Relaxed structures: P21/m TaSe3(001) on Pca21 ZrO2(110)

2 cells of TaSe3(001) on 2 of ZrO2(110), with [010] along [1-10]; the film is strained by +4.0% and +3.0% in the plane and −1.4% along its normal. The learned potential PET-MAD placed the film on the substrate, for up to three pairs of terminations. DFT then relaxed up to 6 Å on each side of the interface, with the rest of the substrate held and the rest of the film rigid, and the same atoms of each slab alone.

The interface (80 O, 48 Se, 16 Ta and 40 Zr atoms), relaxed in r2SCAN+rVV10:
184
Lattice="0 7.3101 0 -10.1708 0 0 0 0 50.4" pbc="T T F"
O -8.956 3.359 6.53
O -3.87 3.359 6.53
O -6.729 0.464 6.562
O -1.644 0.464 6.562
O -6.319 3.262 6.737
O -1.233 3.262 6.737
Zr -5.152 1.582 7.011
Zr -0.067 1.582 7.011
Zr -10.133 4.946 6.979
Zr -5.048 4.946 6.979
O -9.315 6.869 7.072
O -4.23 6.869 7.072
O -6.858 5.369 7.892
O -1.773 5.369 7.892
Zr -7.617 3.383 8.315
Zr -2.532 3.383 8.315
Zr -7.601 7.21 8.327
Zr -2.515 7.21 8.327
O -8.891 1.692 8.639
O -3.805 1.692 8.639
O -6.326 1.618 8.76
O -1.24 1.618 8.76
O -9.399 4.556 8.752
O -4.314 4.556 8.752
O -8.907 6.861 10.133
O -3.821 6.861 10.133
O -6.909 3.972 10.181
O -1.823 3.972 10.181
O -6.36 6.755 10.296
O -1.275 6.755 10.296
Zr -10.14 1.262 10.447
Zr -5.055 1.262 10.447
Zr -5.103 5.088 10.591
Zr -0.018 5.088 10.591
O -9.458 3.098 11.047
O -4.373 3.098 11.047
O -6.919 1.59 11.498
O -1.833 1.59 11.498
Zr -7.62 6.93 12.01
Zr -2.534 6.93 12.01
Zr -7.62 3.395 12.135
Zr -2.534 3.395 12.135
O -8.899 5.247 12.262
O -3.814 5.247 12.262
O -9.462 0.697 12.357
O -4.376 0.697 12.357
O -6.357 5.114 12.389
O -1.271 5.114 12.389
O -6.919 0.184 13.84
O -1.833 0.184 13.84
O -8.899 3.077 13.807
O -3.814 3.077 13.807
O -6.357 2.944 13.935
O -1.271 2.944 13.935
Zr -10.163 4.796 14.061
Zr -5.077 4.796 14.061
Zr -10.163 1.261 14.186
Zr -5.077 1.261 14.186
O -9.462 6.601 14.698
O -4.376 6.601 14.698
O -6.919 5.098 15.15
O -1.833 5.098 15.15
Zr -7.62 3.129 15.662
Zr -2.534 3.129 15.662
Zr -7.62 6.904 15.787
Zr -2.534 6.904 15.787
O -8.899 1.446 15.914
O -3.814 1.446 15.914
O -6.357 1.312 16.042
O -1.271 1.312 16.042
O -9.462 4.205 16.009
O -4.376 4.205 16.009
O -6.919 3.693 17.492
O -1.833 3.693 17.492
O -8.899 6.585 17.459
O -3.814 6.585 17.459
O -6.357 6.452 17.587
O -1.271 6.452 17.587
Zr -10.163 0.994 17.713
Zr -5.077 0.994 17.713
Zr -10.163 4.769 17.838
Zr -5.077 4.769 17.838
O -9.462 2.799 18.35
O -4.376 2.799 18.35
O -6.897 1.29 18.819
O -1.82 1.294 18.803
Zr -7.64 6.627 19.29
Zr -2.543 6.619 19.283
Zr -7.624 3.102 19.422
Zr -2.529 3.121 19.414
O -3.825 4.968 19.523
O -8.895 4.956 19.554
O -9.417 0.421 19.665
O -4.331 0.444 19.684
O -6.355 4.812 19.727
O -1.279 4.811 19.709
O -8.882 2.793 21.08
O -3.789 2.908 21.134
O -6.821 7.096 21.128
O -1.711 7.086 21.101
O -6.37 2.681 21.229
O -1.262 2.656 21.186
Zr -5.135 4.524 21.42
Zr -10.126 0.99 21.53
Zr -5.104 1.018 21.516
Zr -10.142 4.503 21.487
O -4.278 6.246 21.974
O -9.372 6.314 21.998
O -6.775 4.825 22.735
O -1.767 4.774 22.742
O -3.708 1.121 22.949
Zr -2.486 2.758 22.852
Zr -7.692 2.851 22.941
Zr -2.504 6.724 22.92
Zr -7.588 6.753 22.986
O -8.82 1.134 23.085
O -6.34 1.038 23.342
O -1.289 1.049 23.287
O -9.361 3.886 23.253
O -4.341 3.661 23.43
Se -4.189 3.219 25.257
Se -4.165 6.631 25.267
Se -7.363 3.062 25.857
Se -7.527 6.66 25.864
Se -0.029 1.244 26.08
Se -0.068 4.873 26.06
Ta -5.649 1.08 26.458
Ta -5.593 5.035 26.59
Ta -9.398 3.064 27.79
Ta -9.439 6.703 27.816
Se -4.579 2.991 27.968
Se -4.642 6.765 28.272
Se -1.117 1.242 28.397
Se -1.133 4.881 28.393
Se -7.582 1.212 28.514
Se -7.583 4.891 28.544
Se -9.313 3.055 30.553
Se -9.313 6.71 30.553
Se -5.587 3.061 30.667
Se -5.587 6.716 30.667
Se -2.029 1.247 30.903
Se -2.029 4.902 30.903
Ta -7.475 1.238 31.262
Ta -7.475 4.893 31.262
Ta -1.103 3.07 32.601
Ta -1.103 6.725 32.601
Se -6.636 3.112 32.979
Se -6.636 6.767 32.979
Se -9.4 1.236 33.215
Se -9.4 4.891 33.215
Se -2.756 1.236 33.662
Se -2.756 4.891 33.662
Se -0.84 3.067 35.38
Se -0.84 6.722 35.38
Se -4.365 3.059 35.833
Se -4.365 6.714 35.833
Se -7.134 1.191 36.061
Se -7.134 4.846 36.061
Ta -2.488 1.238 36.447
Ta -2.488 4.893 36.447
Ta -6.293 3.069 37.779
Ta -6.293 6.724 37.779
Se -1.557 3.053 38.146
Se -1.557 6.708 38.146
Se -8.179 1.249 38.373
Se -8.179 4.904 38.373
Se -4.455 1.239 38.489
Se -4.455 4.894 38.489
Se -6.2 3.076 40.503
Se -6.2 6.731 40.503
Se -2.491 3.073 40.673
Se -2.491 6.728 40.673
Se -9.121 1.257 40.808
Se -9.121 4.912 40.808
Ta -4.37 1.249 41.224
Ta -4.37 4.904 41.224
Ta -8.147 3.085 42.463
Ta -8.147 6.74 42.463
Se -3.563 3.076 42.947
Se -3.563 6.731 42.947
Se -6.301 1.251 43.154
Se -6.301 4.906 43.154
Se -9.347 1.255 43.855
Se -9.347 4.91 43.855

The strained slab of P21/m TaSe3(001) alone (48 Se and 16 Ta atoms), relaxed in r2SCAN+rVV10:
64
Lattice="0 7.3101 0 -10.1708 0 0 0 0 32" pbc="T T F"
Se -4.482 3.06 6.599
Se -4.482 6.715 6.599
Se -7.509 3.063 7.342
Se -7.509 6.718 7.341
Se -0.005 1.235 7.548
Se -0.005 4.89 7.548
Ta -5.661 1.235 8.015
Ta -5.661 4.89 8.015
Ta -9.447 3.066 9.284
Ta -9.447 6.721 9.284
Se -4.69 3.058 9.676
Se -4.689 6.713 9.676
Se -1.146 1.242 9.869
Se -1.146 4.897 9.869
Se -7.601 1.237 10.012
Se -7.601 4.892 10.012
Se -9.312 3.065 12.033
Se -9.312 6.72 12.033
Se -5.587 3.071 12.147
Se -5.587 6.726 12.147
Se -2.028 1.256 12.383
Se -2.028 4.911 12.383
Ta -7.474 1.247 12.741
Ta -7.474 4.903 12.741
Ta -1.102 3.08 14.08
Ta -1.102 6.735 14.08
Se -6.636 3.121 14.459
Se -6.636 6.777 14.459
Se -9.399 1.245 14.695
Se -9.399 4.9 14.695
Se -2.756 1.246 15.142
Se -2.756 4.901 15.142
Se -0.839 3.076 16.86
Se -0.839 6.731 16.86
Se -4.365 3.069 17.312
Se -4.365 6.724 17.312
Se -7.134 1.201 17.541
Se -7.134 4.856 17.541
Ta -2.488 1.248 17.926
Ta -2.488 4.903 17.926
Ta -6.293 3.079 19.258
Ta -6.293 6.734 19.258
Se -1.556 3.063 19.625
Se -1.556 6.718 19.625
Se -8.178 1.259 19.852
Se -8.178 4.914 19.852
Se -4.455 1.248 19.968
Se -4.455 4.904 19.968
Se -6.2 3.086 21.983
Se -6.2 6.741 21.983
Se -2.491 3.082 22.152
Se -2.491 6.737 22.152
Se -9.12 1.267 22.288
Se -9.12 4.922 22.288
Ta -4.37 1.258 22.703
Ta -4.37 4.913 22.703
Ta -8.147 3.095 23.943
Ta -8.147 6.75 23.943
Se -3.562 3.086 24.427
Se -3.562 6.741 24.427
Se -6.301 1.261 24.633
Se -6.301 4.916 24.633
Se -9.347 1.264 25.334
Se -9.347 4.919 25.334

The interface (80 O, 48 Se, 16 Ta and 40 Zr atoms), relaxed in r2SCAN+rVV10:
184
Lattice="0 7.3101 0 -10.1708 0 0 0 0 51.2" pbc="T T F"
O -7.349 5.507 6.658
O -2.263 5.507 6.658
Zr -7.817 3.627 7.425
Zr -2.732 3.627 7.425
O -6.318 1.583 7.528
O -1.233 1.583 7.528
O -8.8 1.667 7.546
O -3.714 1.667 7.546
Zr -7.548 7.285 7.59
Zr -2.463 7.285 7.59
O -9.598 4.38 7.689
O -4.513 4.38 7.689
O -8.927 6.842 9.046
O -3.842 6.842 9.046
O -7.006 4.057 9.129
O -1.921 4.057 9.129
Zr -10.154 1.344 9.164
Zr -5.069 1.344 9.164
O -6.351 6.774 9.222
O -1.265 6.774 9.222
Zr -10.163 5.056 9.484
Zr -5.078 5.056 9.484
O -9.506 3.089 10.008
O -4.421 3.089 10.008
O -6.958 1.618 10.373
O -1.873 1.618 10.373
Zr -7.651 6.98 10.961
Zr -2.566 6.98 10.961
Zr -7.636 3.383 11.09
Zr -2.551 3.383 11.09
O -8.896 5.254 11.198
O -3.811 5.254 11.198
O -9.47 0.701 11.268
O -4.384 0.701 11.268
O -6.359 5.104 11.313
O -1.274 5.104 11.313
O -8.899 3.077 12.73
O -3.814 3.077 12.73
O -6.919 0.184 12.762
O -1.833 0.184 12.762
O -6.357 2.944 12.857
O -1.271 2.944 12.857
Zr -10.163 4.796 12.984
Zr -5.077 4.796 12.984
Zr -10.163 1.261 13.109
Zr -5.077 1.261 13.109
O -9.462 6.601 13.621
O -4.376 6.601 13.621
O -6.919 5.098 14.073
O -1.833 5.098 14.073
Zr -7.62 3.129 14.585
Zr -2.534 3.129 14.585
Zr -7.62 6.904 14.71
Zr -2.534 6.904 14.71
O -8.899 1.446 14.836
O -3.814 1.446 14.836
O -9.462 4.205 14.932
O -4.376 4.205 14.932
O -6.357 1.312 14.964
O -1.271 1.312 14.964
O -6.919 3.693 16.415
O -1.833 3.693 16.415
O -8.899 6.585 16.382
O -3.814 6.585 16.382
O -6.357 6.452 16.509
O -1.271 6.452 16.509
Zr -10.163 0.994 16.636
Zr -5.077 0.994 16.636
Zr -10.163 4.769 16.761
Zr -5.077 4.769 16.761
O -9.462 2.799 17.273
O -4.376 2.799 17.273
O -6.919 1.297 17.725
O -1.833 1.297 17.725
Zr -7.62 6.637 18.237
Zr -2.534 6.637 18.237
Zr -7.62 3.102 18.362
Zr -2.534 3.102 18.362
O -8.899 4.954 18.489
O -3.814 4.954 18.489
O -9.462 0.403 18.584
O -4.376 0.403 18.584
O -6.357 4.821 18.616
O -1.271 4.821 18.616
O -8.889 2.793 20.043
O -3.828 2.762 20.003
O -1.253 2.644 20.124
O -6.945 7.171 20.084
O -1.832 7.217 20.062
O -6.369 2.683 20.204
Zr -5.057 4.497 20.273
Zr 0 4.504 20.263
Zr -5.113 0.934 20.395
Zr -10.166 0.96 20.389
O -9.469 6.297 20.931
O -4.398 6.308 20.906
O -1.866 4.809 21.258
O -6.766 4.825 21.647
Zr -2.53 2.852 21.848
Zr -7.596 2.83 21.961
Zr -7.702 6.609 22.149
Zr -2.527 6.577 22.058
O -8.913 1.149 22.161
O -3.843 1.165 22.18
O -9.404 3.942 22.238
O -4.348 3.883 22.199
O -6.367 0.999 22.264
O -1.289 1.064 22.251
O -1.852 3.499 23.562
O -1.262 6.209 23.615
O -3.935 6.291 23.644
Zr -5.057 0.589 23.817
Zr -0.04 0.63 23.817
O -6.761 3.174 23.759
Zr -5.349 4.589 23.779
O -8.968 6.307 23.783
O -6.401 6.402 23.87
Zr -0.159 4.346 23.959
O -9.803 2.438 24.584
O -4.208 3.419 25.075
Se -2.517 1.078 25.667
Se -1.967 5.085 26.355
Se -5.594 1.292 26.6
Se -5.597 5.217 26.695
Se -8.238 3.335 26.825
Se -8.386 6.968 26.824
Ta -3.793 3.292 26.903
Ta -3.635 6.871 27.369
Ta -7.582 1.475 28.552
Ta -7.57 5.146 28.581
Se -2.803 1.496 28.824
Se -2.866 5.002 29.011
Se -9.438 3.314 29.142
Se -9.458 6.966 29.156
Se -5.729 3.279 29.252
Se -5.731 6.956 29.311
Se -7.489 1.47 31.288
Se -7.489 5.125 31.288
Se -3.764 1.476 31.403
Se -3.764 5.131 31.403
Se -0.205 3.317 31.639
Se -0.205 6.971 31.639
Ta -5.651 3.308 31.997
Ta -5.651 6.963 31.997
Ta -9.45 1.485 33.336
Ta -9.45 5.14 33.336
Se -4.813 1.527 33.715
Se -4.813 5.182 33.715
Se -7.577 3.305 33.951
Se -7.577 6.96 33.951
Se -0.933 3.306 34.398
Se -0.933 6.961 34.398
Se -9.187 1.481 36.116
Se -9.187 5.136 36.116
Se -2.542 1.474 36.568
Se -2.542 5.129 36.568
Se -5.311 3.261 36.797
Se -5.311 6.916 36.797
Ta -0.665 3.308 37.182
Ta -0.665 6.963 37.182
Ta -4.47 1.484 38.514
Ta -4.47 5.139 38.514
Se -9.904 1.468 38.881
Se -9.904 5.123 38.881
Se -6.355 3.319 39.108
Se -6.355 6.974 39.108
Se -2.632 3.309 39.224
Se -2.632 6.964 39.224
Se -4.377 1.491 41.239
Se -4.377 5.146 41.239
Se -0.668 1.487 41.408
Se -0.668 5.142 41.408
Se -7.297 3.327 41.544
Se -7.297 6.982 41.544
Ta -2.547 3.318 41.959
Ta -2.547 6.974 41.959
Ta -6.324 1.5 43.199
Ta -6.324 5.155 43.199
Se -1.74 1.491 43.683
Se -1.74 5.146 43.683
Se -4.478 3.321 43.889
Se -4.478 6.976 43.889
Se -7.524 3.325 44.59
Se -7.524 6.98 44.59
